Relaxed surfaces of SrMg2P2 (P-3m1)

Miller indices refer to the conventional cell with roughly a = 4.3 Å, c = 7.3 Å. A slab's termination, or an adsorbate's site, needn't be the most stable one. Unless it was free, the lattice is the bulk crystal's, which may come from another functional.

A (10-11) slab (10 Mg, 10 P and 5 Sr atoms), relaxed in r2SCAN:
25
Lattice="4.2988 0 0 2.1494 8.1548 0 0 0 30.6058" pbc="T T F"
Mg 2.149 1.838 8.012
P 4.299 0.591 8.423
Sr 4.299 6.422 8.674
P 2.149 4.191 8.91
Mg 4.299 2.996 9.716
Mg 4.299 0.151 10.997
P 4.299 7.046 11.738
Sr 2.149 4.758 11.996
P 4.299 2.471 12.247
Mg 2.149 1.225 12.976
Mg 4.299 6.589 14.317
P 2.149 5.347 15.073
Sr 4.299 3.056 15.303
P 2.149 0.765 15.532
Mg 2.149 7.678 16.289
Mg 2.149 4.887 17.63
P 4.299 3.641 18.359
Sr 2.149 1.354 18.61
P 2.149 7.221 18.868
Mg 4.299 5.961 19.609
Mg 4.299 3.116 20.89
P 2.149 1.922 21.696
Sr 2.149 7.845 21.931
P 4.299 5.521 22.183
Mg 2.149 4.274 22.594

A (0001) slab (4 Mg, 4 P and 2 Sr atoms), relaxed in r2SCAN:
10
Lattice="4.2988 0 0 -2.1494 3.7228 0 0 0 28.043" pbc="T T F"
Mg 2.149 1.241 7.839
P 0 2.482 8.414
Sr 0 0 10.4
P 2.149 1.241 12.324
Mg 0 2.482 13.087
Mg 2.149 1.241 14.956
P 0 2.482 15.719
Sr 0 0 17.643
P 2.149 1.241 19.629
Mg 0 2.482 20.204

A (20-21) slab (24 Mg, 24 P and 12 Sr atoms), relaxed in r2SCAN:
60
Lattice="8.5975 0 0 2.1494 14.9807 0 0 0 26.2182" pbc="T T F"
Sr 2.157 14.537 7.798
Mg 4.272 10.26 8.105
Mg 8.623 10.265 8.077
P 4.232 12.71 8.492
P 8.664 12.718 8.463
P 6.452 9.163 8.716
P 2.144 9.096 8.784
Mg 6.456 11.887 9.375
Sr 4.305 6.975 9.489
Sr 8.588 6.997 9.509
Mg 2.138 11.697 9.568
Mg 2.198 2.418 9.875
Mg 6.396 2.409 9.9
P 2.15 4.883 10.228
P 6.445 4.875 10.24
P 8.602 1.265 10.393
P 4.289 1.309 10.602
Mg 4.291 3.903 11.329
Mg 8.602 3.918 11.254
Mg 6.451 9.354 11.305
Sr 4.335 14.012 11.276
Sr 8.561 14.013 11.266
Mg 2.144 9.293 11.392
P 2.138 11.846 12.14
P 6.456 11.87 12.055
P 4.315 8.246 12.307
P 8.58 8.284 12.373
Mg 4.311 10.792 13.041
Mg 8.612 1.39 13.133
Sr 2.149 6.097 13.11
Sr 6.448 6.109 13.108
Mg 8.583 10.816 13.086
Mg 4.286 1.413 13.177
P 8.615 3.922 13.845
P 4.283 3.959 13.911
P 6.459 0.36 14.078
P 2.141 0.335 14.163
Mg 6.453 2.912 14.826
Mg 2.146 2.851 14.913
Mg 4.307 8.302 14.889
Sr 6.412 13.174 14.942
Mg 8.593 8.287 14.964
Sr 2.186 13.173 14.953
P 4.309 10.896 15.616
P 8.593 10.94 15.825
P 2.153 7.33 15.978
P 6.447 7.322 15.99
Mg 2.201 9.797 16.318
Mg 6.4 9.788 16.343
Mg 6.459 0.508 16.65
Sr 4.292 5.23 16.729
Sr 8.608 5.208 16.709
Mg 2.141 0.319 16.844
P 6.454 3.109 17.434
P 2.145 3.043 17.502
P 6.515 14.476 17.726
P 2.083 14.468 17.756
Mg 4.326 1.945 18.113
Mg 8.572 1.94 18.141
Sr 8.59 12.649 18.42
